Relaxed structures from a DFT study of the etch step (*O)2SiF2 + SF4(g) → (*O)SiF3 + *OSF3 (SF4 breaking the Si-O back bond) on α-quartz SiO2(0001) with 9.7 geminal silanols per nm²

They can include metastable forms, forms that only their symmetry keeps from distorting, and reference structures, such as a clean host or a free molecule. Many lattices were held, and may come from another functional. Learned potentials proposed many of the starting structures, and made any amorphous part.

A slab (6 F, 26 H, 82 O, 1 S and 35 Si atoms), relaxed in r2SCAN+rVV10 with the first 56 atoms held:
150
Lattice="12.8783 0 0 -6.4392 11.153 0 0 0 25" pbc="T T F"
O 4.898 0.035 6
H 0.004 0.703 6.009
O 0.299 1.628 6
H 8.283 2.296 6.009
O 8.578 3.221 6
H 3.683 3.89 6.009
O 3.978 4.815 6
H -0.916 5.483 6.009
O -0.621 6.408 6
H 7.363 7.076 6.009
O 7.658 8.001 6
H 2.764 8.669 6.009
O 3.058 9.595 6
H -1.836 10.263 6.009
H 6.634 0.006 6.192
H 2.035 1.599 6.192
H 10.314 3.192 6.192
H 5.714 4.786 6.192
H 1.115 6.379 6.192
H -3.484 7.972 6.192
H 4.794 9.565 6.192
O 7.541 0.274 6.441
O 2.942 1.867 6.441
O -1.658 3.46 6.441
O 6.621 5.053 6.441
O 2.022 6.647 6.441
O -2.578 8.24 6.441
O 5.701 9.833 6.441
Si 4.106 0.968 7.098
Si -0.493 2.562 7.098
Si 7.786 4.155 7.098
Si 3.187 5.748 7.098
Si -1.413 7.341 7.098
Si 6.866 8.935 7.098
Si 2.267 10.528 7.098
O 9.677 0.513 7.697
O 5.077 2.107 7.697
O 0.478 3.7 7.697
O 8.757 5.293 7.697
O 4.157 6.887 7.697
O -0.442 8.48 7.697
O -5.042 10.073 7.697
O -0.869 1.538 8.291
O 7.41 3.131 8.291
O 2.81 4.724 8.291
O -1.789 6.317 8.291
O 6.49 7.911 8.291
O 1.891 9.504 8.291
O -2.709 11.097 8.291
Si 10.744 0.739 8.89
Si 6.144 2.333 8.89
Si 1.545 3.926 8.89
Si -3.054 5.519 8.89
Si 5.225 7.113 8.89
Si 0.625 8.706 8.89
Si -3.974 10.299 8.89
O 6.645 0.911 9.46
O 2.026 2.511 9.499
O 10.301 4.106 9.499
O 5.697 5.69 9.48
O 1.086 7.285 9.493
O -3.498 8.879 9.479
O 4.79 10.474 9.479
O 10.05 1.573 10.087
O 5.474 3.158 10.104
O 0.851 4.76 10.089
O 9.141 6.365 10.095
O 4.542 7.948 10.093
O -0.061 9.538 10.09
O -4.649 11.13 10.099
Si 1.731 1.471 10.701
Si 10.013 3.063 10.704
Si 5.428 4.659 10.696
Si 0.808 6.25 10.704
Si -3.771 7.86 10.703
Si 4.492 9.445 10.689
Si -0.1 11.039 10.669
O 4.866 0.125 11.283
O 0.267 1.664 11.347
O 3.961 4.847 11.347
O 3.027 9.674 11.329
O 8.556 3.286 11.364
O -0.636 6.46 11.401
O 7.667 8.11 11.394
O 7.439 0.108 11.831
O -1.733 3.267 11.839
O 6.562 4.911 11.82
O 1.957 6.476 11.819
O -2.627 8.11 11.82
O 5.611 9.677 11.833
O 2.849 1.687 11.858
Si 4.184 1.006 12.448
Si -0.438 2.567 12.492
Si 7.863 4.227 12.488
Si 3.259 5.782 12.465
Si -1.352 7.402 12.509
Si 6.902 8.996 12.511
Si 2.325 10.596 12.459
O 9.801 0.565 12.962
O 5.231 2.089 13.005
O 0.641 3.659 12.989
O 8.941 5.31 12.998
O 4.331 6.869 12.968
O -0.284 8.502 13.021
O -4.97 10.143 13.068
O 3.793 0.056 13.708
O -0.85 1.682 13.781
O 7.399 3.374 13.78
O 2.814 4.932 13.768
O -1.829 6.607 13.826
O 6.466 8.123 13.787
O 1.926 9.722 13.762
Si -3.927 10.412 14.246
Si 10.725 0.849 14.271
Si 6.168 2.458 14.28
Si 1.549 4.06 14.266
Si -3.001 5.584 14.309
Si 5.233 7.204 14.28
Si 0.696 8.812 14.273
O -2.097 4.326 14.811
O 1.42 7.531 14.943
F -3.389 9.098 14.926
O 6.932 1.215 14.979
O 2.302 2.816 14.999
O 5.971 5.952 14.975
H 4.436 9.807 15.044
O 4.857 10.689 15
H 10.36 3.497 15.125
H 0.995 6.665 15.135
H 6.537 0.349 15.2
H -0.343 4.765 15.205
H 5.564 5.088 15.186
H 3.313 7.83 15.249
H 8.918 1.653 15.321
O 9.875 1.825 15.274
H 4.285 3.147 15.287
O 5.241 3.333 15.306
O 0.62 4.956 15.263
O 4.262 8.062 15.282
F 1.829 0.119 15.383
H 1.817 2.067 15.367
H 8.023 6.269 15.379
O -0.134 9.726 15.355
O 8.977 6.16 15.508
H -1 9.4 15.626
F 6.959 9.003 16.692
S 5.73 9.734 17.596
F -6.3 11.044 17.568
F 4.665 10.527 18.609
F 6.344 9.051 18.861

A slab (6 F, 26 H, 82 O, 1 S and 35 Si atoms), relaxed in r2SCAN+rVV10 with the first 56 atoms held:
150
Lattice="12.8783 0 0 -6.4392 11.153 0 0 0 25" pbc="T T F"
O 4.898 0.035 6
H 0.004 0.703 6.009
O 0.299 1.628 6
H 8.283 2.296 6.009
O 8.578 3.221 6
H 3.683 3.89 6.009
O 3.978 4.815 6
H -0.916 5.483 6.009
O -0.621 6.408 6
H 7.363 7.076 6.009
O 7.658 8.001 6
H 2.764 8.669 6.009
O 3.058 9.595 6
H -1.836 10.263 6.009
H 6.634 0.006 6.192
H 2.035 1.599 6.192
H 10.314 3.192 6.192
H 5.714 4.786 6.192
H 1.115 6.379 6.192
H -3.484 7.972 6.192
H 4.794 9.565 6.192
O 7.541 0.274 6.441
O 2.942 1.867 6.441
O -1.658 3.46 6.441
O 6.621 5.053 6.441
O 2.022 6.647 6.441
O -2.578 8.24 6.441
O 5.701 9.833 6.441
Si 4.106 0.968 7.098
Si -0.493 2.562 7.098
Si 7.786 4.155 7.098
Si 3.187 5.748 7.098
Si -1.413 7.341 7.098
Si 6.866 8.935 7.098
Si 2.267 10.528 7.098
O 9.677 0.513 7.697
O 5.077 2.107 7.697
O 0.478 3.7 7.697
O 8.757 5.293 7.697
O 4.157 6.887 7.697
O -0.442 8.48 7.697
O -5.042 10.073 7.697
O -0.869 1.538 8.291
O 7.41 3.131 8.291
O 2.81 4.724 8.291
O -1.789 6.317 8.291
O 6.49 7.911 8.291
O 1.891 9.504 8.291
O -2.709 11.097 8.291
Si 10.744 0.739 8.89
Si 6.144 2.333 8.89
Si 1.545 3.926 8.89
Si -3.054 5.519 8.89
Si 5.225 7.113 8.89
Si 0.625 8.706 8.89
Si -3.974 10.299 8.89
O 6.633 0.906 9.461
O 2.016 2.512 9.507
O 10.312 4.113 9.513
O 5.687 5.686 9.479
O 1.074 7.272 9.465
O -3.498 8.878 9.474
O 4.808 10.483 9.487
O 10.057 1.577 10.089
O 5.471 3.154 10.102
O 0.842 4.751 10.089
O 9.138 6.37 10.093
O 4.569 7.959 10.102
O -0.063 9.527 10.091
O -4.652 11.129 10.1
Si 1.741 1.468 10.714
Si 10.024 3.066 10.713
Si 5.411 4.652 10.689
Si 0.786 6.249 10.678
Si -3.763 7.866 10.705
Si 4.538 9.456 10.704
Si -0.133 11.031 10.664
O 4.838 0.099 11.276
O 3.934 4.831 11.326
O 3.063 9.682 11.335
O 0.274 1.657 11.372
O 8.561 3.286 11.361
O -0.652 6.445 11.384
O 7.69 8.129 11.419
O 7.418 0.088 11.821
O 6.541 4.902 11.819
O 1.939 6.501 11.779
O -2.608 8.114 11.809
O 2.855 1.687 11.864
O -1.726 3.254 11.863
O 5.656 9.705 11.852
Si 3.232 5.797 12.415
Si 2.311 10.594 12.433
Si 4.144 0.928 12.485
Si -0.43 2.551 12.517
Si 7.846 4.218 12.478
Si -1.345 7.398 12.5
Si 6.946 9.017 12.553
O 9.757 0.599 12.935
O 4.319 6.884 12.883
O 5.225 2.013 13.017
O 8.918 5.306 12.992
O -0.243 8.465 13.007
O 0.651 3.613 13.064
O -4.92 10.095 13.2
O -2.698 11.139 13.703
O -0.88 1.656 13.803
O 7.382 3.358 13.764
O 2.783 5.019 13.754
O -1.832 6.592 13.807
O 6.427 8.095 13.771
O 1.951 9.726 13.753
Si 10.651 0.888 14.244
Si 5.192 7.169 14.211
Si 6.151 2.438 14.272
Si 1.562 4.115 14.302
Si -3.026 5.607 14.295
Si 0.695 8.841 14.27
Si -3.93 10.318 14.492
O -2.144 4.349 14.844
H 4.24 9.789 14.831
O 6.938 1.236 15.025
O 5.9 5.93 14.953
O 1.43 7.596 15.004
F -2.88 9.183 14.992
O 4.695 10.649 14.972
O 2.375 2.984 15.123
H 5.523 5.038 15.125
H 6.568 0.342 15.185
H 2.101 2.061 15.248
H 10.298 3.534 15.162
H -0.35 4.837 15.199
H 1.002 6.724 15.169
H 3.265 7.794 15.22
O 4.217 8.04 15.218
H -1.143 9.615 15.248
H 8.849 1.651 15.309
O 9.814 1.815 15.289
H 4.259 3.183 15.251
O 5.224 3.345 15.273
O 0.608 5.04 15.254
H 7.974 6.27 15.295
O -0.182 9.77 15.289
F 2.169 0.448 15.447
O 8.927 6.225 15.462
F -5.058 9.478 15.591
S 5.996 9.721 16.711
F 0.012 0.018 16.917
F 4.715 9.873 17.6
F 6.84 9.122 17.87

A slab (6 F, 26 H, 82 O, 1 S and 35 Si atoms), relaxed in r2SCAN+rVV10 with the first 56 atoms held:
150
Lattice="12.8783 0 0 -6.4392 11.153 0 0 0 25" pbc="T T F"
O 4.898 0.035 6
H 0.004 0.703 6.009
O 0.299 1.628 6
H 8.283 2.296 6.009
O 8.578 3.221 6
H 3.683 3.89 6.009
O 3.978 4.815 6
H -0.916 5.483 6.009
O -0.621 6.408 6
H 7.363 7.076 6.009
O 7.658 8.001 6
H 2.764 8.669 6.009
O 3.058 9.595 6
H -1.836 10.263 6.009
H 6.634 0.006 6.192
H 2.035 1.599 6.192
H 10.314 3.192 6.192
H 5.714 4.786 6.192
H 1.115 6.379 6.192
H -3.484 7.972 6.192
H 4.794 9.565 6.192
O 7.541 0.274 6.441
O 2.942 1.867 6.441
O -1.658 3.46 6.441
O 6.621 5.053 6.441
O 2.022 6.647 6.441
O -2.578 8.24 6.441
O 5.701 9.833 6.441
Si 4.106 0.968 7.098
Si -0.493 2.562 7.098
Si 7.786 4.155 7.098
Si 3.187 5.748 7.098
Si -1.413 7.341 7.098
Si 6.866 8.935 7.098
Si 2.267 10.528 7.098
O 9.677 0.513 7.697
O 5.077 2.107 7.697
O 0.478 3.7 7.697
O 8.757 5.293 7.697
O 4.157 6.887 7.697
O -0.442 8.48 7.697
O -5.042 10.073 7.697
O -0.869 1.538 8.291
O 7.41 3.131 8.291
O 2.81 4.724 8.291
O -1.789 6.317 8.291
O 6.49 7.911 8.291
O 1.891 9.504 8.291
O -2.709 11.097 8.291
Si 10.744 0.739 8.89
Si 6.144 2.333 8.89
Si 1.545 3.926 8.89
Si -3.054 5.519 8.89
Si 5.225 7.113 8.89
Si 0.625 8.706 8.89
Si -3.974 10.299 8.89
O 6.662 0.909 9.442
O 2.014 2.513 9.509
O 10.313 4.111 9.504
O 5.69 5.683 9.47
O 1.09 7.287 9.495
O -3.51 8.877 9.48
O 4.789 10.475 9.482
O 10.049 1.575 10.087
O 5.486 3.153 10.113
O 0.851 4.761 10.089
O 9.129 6.367 10.092
O 4.562 7.949 10.104
O -0.068 9.533 10.085
O -4.654 11.134 10.095
Si -0.12 11.04 10.642
Si 1.731 1.467 10.714
Si 10.012 3.065 10.7
Si 5.43 4.658 10.69
Si 0.811 6.25 10.702
Si -3.772 7.863 10.714
Si 4.524 9.448 10.701
O 4.843 0.15 11.215
O 3.964 4.837 11.346
O 3.044 9.658 11.334
O 0.258 1.658 11.357
O 8.553 3.294 11.352
O -0.619 6.451 11.417
O 7.691 8.132 11.448
O 7.414 0.087 11.818
O 6.561 4.93 11.814
O 1.96 6.469 11.82
O -2.589 8.097 11.787
O 5.638 9.705 11.839
O 2.846 1.701 11.865
O -1.748 3.251 11.858
Si 4.153 0.946 12.44
Si 2.293 10.566 12.434
Si -0.447 2.553 12.498
Si 7.859 4.234 12.475
Si 3.255 5.767 12.458
Si -1.348 7.393 12.518
Si 6.969 9.093 12.55
O 9.76 0.56 12.932
O 5.214 2.015 13.03
O 0.623 3.634 13.027
O 8.941 5.304 13.006
O 4.317 6.871 12.951
O -0.298 8.497 13.06
O -4.955 10.243 13.122
O -2.645 11.08 13.618
O -0.895 1.661 13.793
O 7.379 3.372 13.751
O 2.816 4.922 13.769
O -1.815 6.565 13.82
O 6.421 8.214 13.814
O 1.917 9.723 13.761
Si 10.634 0.901 14.23
Si 5.206 7.258 14.241
Si 6.158 2.451 14.27
Si 1.56 4.042 14.277
Si -2.981 5.55 14.307
Si 0.654 8.863 14.313
F -3.769 8.582 14.362
Si -3.783 10.201 14.384
O -2.071 4.285 14.797
H 4.335 9.74 14.923
O 6.96 1.259 15.021
O 2.3 2.789 15.011
O 5.88 6.041 15.046
O 1.401 7.605 15.022
O 4.699 10.681 15.016
H 6.605 0.358 15.202
H 1.859 1.945 15.175
H 10.351 3.502 15.162
H -0.309 4.77 15.221
H 5.523 5.135 15.155
H 0.993 6.729 15.186
H 3.276 7.922 15.23
O 4.22 8.191 15.199
H 8.817 1.655 15.287
O 9.788 1.804 15.282
H 4.287 3.153 15.274
O 5.237 3.368 15.269
O 0.653 4.955 15.283
F -4.825 11.126 15.334
H 8.098 6.317 15.373
O -0.144 9.823 15.358
H -1.115 9.77 15.493
O 8.991 6.001 15.562
F -2.797 10.109 15.762
S 6.126 10.4 16.586
F -0.381 0.781 16.675
F 4.898 10.096 17.475
F -5.745 10.285 17.785

A slab (6 F, 26 H, 82 O, 1 S and 35 Si atoms), relaxed in r2SCAN+rVV10 with the first 56 atoms held:
150
Lattice="12.8783 0 0 -6.4392 11.153 0 0 0 25" pbc="T T F"
O 4.898 0.035 6
H 0.004 0.703 6.009
O 0.299 1.628 6
H 8.283 2.296 6.009
O 8.578 3.221 6
H 3.683 3.89 6.009
O 3.978 4.815 6
H -0.916 5.483 6.009
O -0.621 6.408 6
H 7.363 7.076 6.009
O 7.658 8.001 6
H 2.764 8.669 6.009
O 3.058 9.595 6
H -1.836 10.263 6.009
H 6.634 0.006 6.192
H 2.035 1.599 6.192
H 10.314 3.192 6.192
H 5.714 4.786 6.192
H 1.115 6.379 6.192
H -3.484 7.972 6.192
H 4.794 9.565 6.192
O 7.541 0.274 6.441
O 2.942 1.867 6.441
O -1.658 3.46 6.441
O 6.621 5.053 6.441
O 2.022 6.647 6.441
O -2.578 8.24 6.441
O 5.701 9.833 6.441
Si 4.106 0.968 7.098
Si -0.493 2.562 7.098
Si 7.786 4.155 7.098
Si 3.187 5.748 7.098
Si -1.413 7.341 7.098
Si 6.866 8.935 7.098
Si 2.267 10.528 7.098
O 9.677 0.513 7.697
O 5.077 2.107 7.697
O 0.478 3.7 7.697
O 8.757 5.293 7.697
O 4.157 6.887 7.697
O -0.442 8.48 7.697
O -5.042 10.073 7.697
O -0.869 1.538 8.291
O 7.41 3.131 8.291
O 2.81 4.724 8.291
O -1.789 6.317 8.291
O 6.49 7.911 8.291
O 1.891 9.504 8.291
O -2.709 11.097 8.291
Si 10.744 0.739 8.89
Si 6.144 2.333 8.89
Si 1.545 3.926 8.89
Si -3.054 5.519 8.89
Si 5.225 7.113 8.89
Si 0.625 8.706 8.89
Si -3.974 10.299 8.89
O -3.44 8.881 9.427
O 4.857 10.478 9.44
O 6.554 0.901 9.514
O 10.305 4.101 9.475
O 5.693 5.686 9.453
O 1.089 7.295 9.51
O 2.045 2.543 9.59
O 10.049 1.571 10.086
O 5.491 3.166 10.104
O 0.813 4.773 10.065
O 9.163 6.39 10.101
O 4.501 7.936 10.066
O -0.093 9.529 10.086
O -4.624 11.128 10.112
Si 4.468 9.446 10.62
Si 10.028 3.071 10.689
Si 5.431 4.667 10.675
Si 0.795 6.25 10.707
Si -3.708 7.905 10.683
Si -0.174 11.009 10.716
Si 1.757 1.451 10.763
O 2.978 9.787 11.12
O 8.574 3.327 11.345
O 3.959 4.813 11.322
O 7.743 8.282 11.339
O 4.826 0.024 11.449
O 0.268 1.623 11.362
O -0.615 6.496 11.456
O -1.699 3.291 11.798
O 6.582 4.983 11.764
O 1.948 6.429 11.823
O -2.563 8.171 11.791
O 5.501 9.579 11.845
O 7.376 0.081 11.865
O 2.83 1.573 11.99
Si 7.893 4.32 12.429
Si 2.331 10.604 12.35
Si -0.447 2.544 12.483
Si 3.237 5.712 12.454
Si -1.317 7.48 12.541
Si 6.857 8.98 12.487
Si 4.179 0.945 12.612
O 9.733 0.625 12.872
O 8.983 5.391 12.934
O 5.243 2.094 13.024
O 0.661 3.586 13.018
O 4.286 6.798 12.972
O -0.242 8.559 13.099
O -5.335 10.17 13.351
O 6.519 7.868 13.616
O 2.131 9.567 13.569
O 7.396 3.516 13.732
O 2.828 4.829 13.745
O -0.955 1.7 13.756
O -1.848 6.728 13.859
O 3.907 0.116 14.014
Si 10.559 0.971 14.224
Si 6.257 2.501 14.227
Si 5.239 7.112 14.236
Si 0.909 8.758 14.227
Si 1.554 4.009 14.293
Si -3.014 5.681 14.283
O 7.201 1.294 14.769
O -2.105 4.437 14.806
O 1.546 7.416 14.856
O 5.927 5.886 15.018
H 4.251 9.909 15.014
F 0.857 0.418 15.121
O 9.75 2.05 15.135
O 2.31 2.814 15.11
H 10.335 3.589 15.059
H 1.07 6.577 15.055
S 6.981 10.044 15.055
O 4.506 10.845 15.111
H 6.903 0.468 15.186
H 8.787 1.868 15.178
H -0.36 4.784 15.156
H 5.558 5.004 15.223
O 4.382 8.106 15.216
O 5.35 3.28 15.346
O 0.611 4.932 15.253
H 7.939 6.19 15.313
H 3.446 7.842 15.29
H 4.395 3.101 15.35
O 8.899 6.262 15.433
F -4.502 9.364 15.355
O 0.41 9.766 15.416
Si -2.408 10.995 15.582
H 1.823 2.248 15.717
F -2.154 9.479 15.911
H -0.123 9.382 16.119
F 5.227 0.62 16.253
F 2.845 0.365 16.464
F 6.766 10.098 16.711

A slab (6 F, 26 H, 82 O, 1 S and 35 Si atoms), relaxed in r2SCAN+rVV10 with the first 56 atoms held:
150
Lattice="12.8783 0 0 -6.4392 11.153 0 0 0 25" pbc="T T F"
O 4.898 0.035 6
H 0.004 0.703 6.009
O 0.299 1.628 6
H 8.283 2.296 6.009
O 8.578 3.221 6
H 3.683 3.89 6.009
O 3.978 4.815 6
H -0.916 5.483 6.009
O -0.621 6.408 6
H 7.363 7.076 6.009
O 7.658 8.001 6
H 2.764 8.669 6.009
O 3.058 9.595 6
H -1.836 10.263 6.009
H 6.634 0.006 6.192
H 2.035 1.599 6.192
H 10.314 3.192 6.192
H 5.714 4.786 6.192
H 1.115 6.379 6.192
H -3.484 7.972 6.192
H 4.794 9.565 6.192
O 7.541 0.274 6.441
O 2.942 1.867 6.441
O -1.658 3.46 6.441
O 6.621 5.053 6.441
O 2.022 6.647 6.441
O -2.578 8.24 6.441
O 5.701 9.833 6.441
Si 4.106 0.968 7.098
Si -0.493 2.562 7.098
Si 7.786 4.155 7.098
Si 3.187 5.748 7.098
Si -1.413 7.341 7.098
Si 6.866 8.935 7.098
Si 2.267 10.528 7.098
O 9.677 0.513 7.697
O 5.077 2.107 7.697
O 0.478 3.7 7.697
O 8.757 5.293 7.697
O 4.157 6.887 7.697
O -0.442 8.48 7.697
O -5.042 10.073 7.697
O -0.869 1.538 8.291
O 7.41 3.131 8.291
O 2.81 4.724 8.291
O -1.789 6.317 8.291
O 6.49 7.911 8.291
O 1.891 9.504 8.291
O -2.709 11.097 8.291
Si 10.744 0.739 8.89
Si 6.144 2.333 8.89
Si 1.545 3.926 8.89
Si -3.054 5.519 8.89
Si 5.225 7.113 8.89
Si 0.625 8.706 8.89
Si -3.974 10.299 8.89
O 6.64 0.911 9.465
O 2.03 2.514 9.499
O 10.296 4.103 9.495
O 5.699 5.691 9.484
O 1.09 7.288 9.496
O -3.494 8.884 9.489
O 4.793 10.47 9.468
O 10.053 1.569 10.088
O 5.469 3.158 10.101
O 0.853 4.765 10.09
O 9.146 6.368 10.097
O 4.534 7.944 10.09
O -0.062 9.538 10.091
O -4.655 11.133 10.095
Si 1.729 1.473 10.699
Si 10.007 3.061 10.698
Si 5.421 4.657 10.695
Si 0.815 6.255 10.71
Si -3.766 7.861 10.712
Si 4.482 9.444 10.676
Si -0.104 11.038 10.673
O 4.861 0.119 11.289
O 0.261 1.678 11.334
O 8.543 3.273 11.346
O 3.956 4.848 11.348
O 3.014 9.681 11.303
O -0.623 6.477 11.414
O 7.67 8.114 11.401
O 7.434 0.11 11.835
O -1.745 3.276 11.837
O 6.551 4.897 11.826
O 1.966 6.479 11.826
O -2.626 8.105 11.836
O 5.595 9.669 11.825
O 2.844 1.682 11.86
Si 4.174 0.994 12.454
Si -0.445 2.577 12.482
Si 7.85 4.2 12.478
Si 3.261 5.777 12.475
Si -1.347 7.405 12.531
Si 6.892 9.009 12.505
Si 2.326 10.591 12.451
O 9.803 0.562 12.95
O 5.22 2.074 13.021
O 0.628 3.676 12.979
O 8.93 5.282 12.99
O 4.342 6.852 12.989
O -5 10.183 13.044
O -0.297 8.502 13.077
O 3.776 0.043 13.713
O 1.939 9.702 13.741
O -0.852 1.693 13.77
O 7.403 3.343 13.772
O 2.812 4.915 13.771
O -1.834 6.566 13.82
O 6.476 8.138 13.793
Si -3.944 10.389 14.224
Si 10.746 0.82 14.255
Si 6.171 2.435 14.287
Si 1.543 4.046 14.261
Si -3.001 5.545 14.285
Si 5.254 7.2 14.288
Si 0.717 8.811 14.307
O -2.126 4.29 14.83
F -3.464 9.019 14.833
O 4.943 10.664 14.918
O 6.93 1.197 14.993
O 2.282 2.78 14.973
O 6.039 5.951 14.958
O 1.443 7.514 14.951
H 10.335 3.446 15.116
H 4.503 9.825 15.142
H 6.55 0.325 15.23
H -0.337 4.742 15.228
H 5.626 5.094 15.187
H 0.999 6.666 15.163
H 8.921 1.593 15.299
O 9.88 1.762 15.282
H 4.304 3.158 15.293
O 5.261 3.333 15.311
O 0.625 4.927 15.282
H 7.977 6.176 15.313
H 3.35 7.806 15.291
O 4.301 8.022 15.327
F 1.833 0.029 15.424
H 1.779 2.054 15.36
O -0.047 9.735 15.416
O 8.938 6.134 15.474
H -0.658 9.26 16.006
F -1.5 7.914 16.809
S -3.032 7.494 17.589
F -2.402 6.091 17.796
F 8.54 7.002 18.452
F -2.469 8.197 18.868

A slab (6 F, 26 H, 82 O, 1 S and 35 Si atoms), relaxed in r2SCAN+rVV10 with the first 56 atoms held:
150
Lattice="12.8783 0 0 -6.4392 11.153 0 0 0 25" pbc="T T F"
O 4.898 0.035 6
H 0.004 0.703 6.009
O 0.299 1.628 6
H 8.283 2.296 6.009
O 8.578 3.221 6
H 3.683 3.89 6.009
O 3.978 4.815 6
H -0.916 5.483 6.009
O -0.621 6.408 6
H 7.363 7.076 6.009
O 7.658 8.001 6
H 2.764 8.669 6.009
O 3.058 9.595 6
H -1.836 10.263 6.009
H 6.634 0.006 6.192
H 2.035 1.599 6.192
H 10.314 3.192 6.192
H 5.714 4.786 6.192
H 1.115 6.379 6.192
H -3.484 7.972 6.192
H 4.794 9.565 6.192
O 7.541 0.274 6.441
O 2.942 1.867 6.441
O -1.658 3.46 6.441
O 6.621 5.053 6.441
O 2.022 6.647 6.441
O -2.578 8.24 6.441
O 5.701 9.833 6.441
Si 4.106 0.968 7.098
Si -0.493 2.562 7.098
Si 7.786 4.155 7.098
Si 3.187 5.748 7.098
Si -1.413 7.341 7.098
Si 6.866 8.935 7.098
Si 2.267 10.528 7.098
O 9.677 0.513 7.697
O 5.077 2.107 7.697
O 0.478 3.7 7.697
O 8.757 5.293 7.697
O 4.157 6.887 7.697
O -0.442 8.48 7.697
O -5.042 10.073 7.697
O -0.869 1.538 8.291
O 7.41 3.131 8.291
O 2.81 4.724 8.291
O -1.789 6.317 8.291
O 6.49 7.911 8.291
O 1.891 9.504 8.291
O -2.709 11.097 8.291
Si 10.744 0.739 8.89
Si 6.144 2.333 8.89
Si 1.545 3.926 8.89
Si -3.054 5.519 8.89
Si 5.225 7.113 8.89
Si 0.625 8.706 8.89
Si -3.974 10.299 8.89
O 6.637 0.912 9.468
O 2.042 2.522 9.508
O 10.306 4.096 9.471
O 5.682 5.685 9.48
O 1.097 7.297 9.516
O -3.501 8.881 9.49
O 4.811 10.478 9.476
O 10.027 1.559 10.074
O 5.467 3.156 10.104
O 0.839 4.77 10.079
O 9.151 6.363 10.1
O 4.54 7.943 10.091
O -0.069 9.546 10.088
O -4.639 11.142 10.102
Si 1.75 1.483 10.713
Si 9.975 3.055 10.662
Si 5.402 4.656 10.694
Si 0.809 6.251 10.717
Si -3.772 7.858 10.711
Si 4.488 9.443 10.674
Si -0.099 11.044 10.684
O 4.886 0.145 11.336
O 0.277 1.701 11.34
O 8.497 3.29 11.263
O 3.015 9.679 11.281
O 3.939 4.831 11.355
O -0.633 6.493 11.409
O 7.659 8.093 11.393
O 7.454 0.111 11.833
O -1.806 3.249 11.826
O 6.531 4.918 11.822
O -2.639 8.11 11.843
O 5.588 9.647 11.841
O 2.864 1.698 11.876
O 1.942 6.44 11.857
Si 7.848 4.211 12.423
Si 2.343 10.586 12.441
Si 4.187 1.016 12.504
Si -0.474 2.605 12.454
Si 3.227 5.715 12.509
Si -1.356 7.41 12.53
Si 6.883 8.973 12.51
O 9.836 0.544 12.933
O 0.514 3.789 12.923
O 8.946 5.285 12.916
O 4.287 6.801 13.042
O 5.225 2.079 13.119
O -0.322 8.509 13.105
O -5 10.127 13.064
O 3.748 0.034 13.727
O 7.449 3.349 13.72
O 1.968 9.67 13.716
O -0.844 1.727 13.763
O 2.775 4.813 13.778
O -1.85 6.568 13.819
O 6.467 8.071 13.784
Si 10.764 0.829 14.242
Si 1.43 4.044 14.237
Si 6.282 2.403 14.321
Si -3.056 5.577 14.254
Si 5.214 7.187 14.309
Si 0.734 8.81 14.3
Si -3.96 10.382 14.251
O 7.107 1.137 14.888
O 1.904 2.662 14.933
O -2.281 4.317 14.898
F -3.456 9.004 14.862
O 4.985 10.684 14.907
O 5.851 5.867 15.022
O 1.448 7.521 14.959
H 1.224 2.011 15.142
H 10.205 3.436 15.101
H 1.009 6.658 15.143
H 4.541 9.848 15.141
H 6.746 0.261 15.158
O 0.575 5.017 15.241
H 6.81 5.908 15.199
H 8.914 1.552 15.257
O 9.872 1.754 15.259
H -0.384 4.83 15.258
O 8.81 6.261 15.343
H 3.343 7.852 15.32
O 4.296 8.066 15.329
H -4.041 7.224 15.393
O 0.043 9.787 15.41
F -4.693 11.12 15.436
O 5.52 3.138 15.545
H 5.375 4.099 15.46
H -0.852 9.706 15.761
F -2.087 11.035 16.592
S 3.866 1.536 17.05
F 3.449 2.993 17.665
F 5.137 1.542 17.942
F 2.868 0.857 18.038
